Relaxed point defects in TiNbN2 (P63/mmc)

Each is one defect in a periodic cell, named by the atoms that it adds and removes. Nearby atoms may have rearranged, and its site needn't be the most stable one. Unless it was free, the lattice is the bulk crystal's, which may come from another functional.

One N vacancy (N47Nb24Ti24), relaxed in r2SCAN:
95
Lattice="-8.9702 -5.179 0 8.9702 -5.179 0 0 0 10.4248" pbc="T T T"
Ti -4.481 -7.769 0.003
Ti 4.481 -7.769 0.003
Ti -2.988 -5.182 0.003
Ti 2.988 -5.182 0.003
Ti -1.493 -2.586 0.003
Ti 1.493 -2.586 0.003
N -5.983 -6.901 1.236
N -2.986 -6.908 1.237
N 0 -6.904 1.225
N 2.986 -6.908 1.237
N 5.983 -6.901 1.236
N -7.474 -4.316 1.225
N -4.49 -4.316 1.236
N -1.493 -4.32 1.236
N 1.493 -4.32 1.236
N 4.49 -4.316 1.236
N 7.474 -4.316 1.225
N 0 -1.722 1.237
Nb 0 -8.632 2.597
Nb -7.475 -6.04 2.607
Nb -4.485 -6.042 2.606
Nb -1.493 -6.043 2.607
Nb 1.493 -6.043 2.607
Nb 4.485 -6.042 2.606
Nb 7.475 -6.04 2.607
Nb -5.982 -3.453 2.607
Nb -2.99 -3.453 2.61
Nb 0 -3.452 2.606
Nb 2.99 -3.453 2.61
Nb 5.982 -3.453 2.607
N -1.491 -9.493 3.974
N 1.491 -9.493 3.974
N -5.976 -6.904 3.98
N -2.982 -6.91 3.981
N 0 -6.91 3.974
N 2.982 -6.91 3.981
N 5.976 -6.904 3.98
N -4.484 -4.32 3.98
N -1.492 -4.313 3.98
N 1.492 -4.313 3.98
N 4.484 -4.32 3.98
N 0 -1.717 3.981
Ti -4.466 -7.772 5.216
Ti 4.466 -7.772 5.216
Ti -6.008 -5.163 5.218
Ti -2.978 -5.194 5.216
Ti 0 -5.211 5.218
Ti 2.978 -5.194 5.216
Ti 6.008 -5.163 5.218
Ti -1.488 -2.571 5.216
Ti 1.488 -2.571 5.216
Ti 0 -10.322 5.253
Ti -1.464 -7.786 5.253
Ti 1.464 -7.786 5.253
N -4.485 -6.042 6.444
N 4.485 -6.042 6.444
N -2.99 -3.453 6.445
N 0 -3.453 6.444
N 2.99 -3.453 6.445
N -1.507 -6.028 6.455
N 1.507 -6.028 6.455
N -5.962 -3.45 6.455
N 5.962 -3.45 6.455
N -1.502 -0.881 6.455
N 1.502 -0.881 6.455
Nb -2.989 -6.906 7.819
Nb 0 -6.859 7.799
Nb 2.989 -6.906 7.819
Nb -7.436 -4.339 7.799
Nb -4.477 -4.316 7.82
Nb -1.498 -4.309 7.82
Nb 1.498 -4.309 7.82
Nb 4.477 -4.316 7.82
Nb 7.436 -4.339 7.799
Nb -2.994 -1.733 7.82
Nb 0 -1.725 7.819
Nb 2.994 -1.733 7.82
N 0 -8.632 9.111
N -3.008 -8.605 9.197
N 3.008 -8.605 9.197
N -4.49 -6.039 9.188
N -1.527 -6.04 9.197
N 1.527 -6.04 9.197
N 4.49 -6.039 9.188
N -2.99 -3.453 9.191
N 0 -3.459 9.188
N 2.99 -3.453 9.191
N -1.481 -0.892 9.197
N 1.481 -0.892 9.197
Ti 0 -10.348 10.402
Ti -1.486 -7.774 10.402
Ti 1.486 -7.774 10.402
Ti -5.997 -5.169 10.403
Ti 0 -5.199 10.403
Ti 5.997 -5.169 10.403
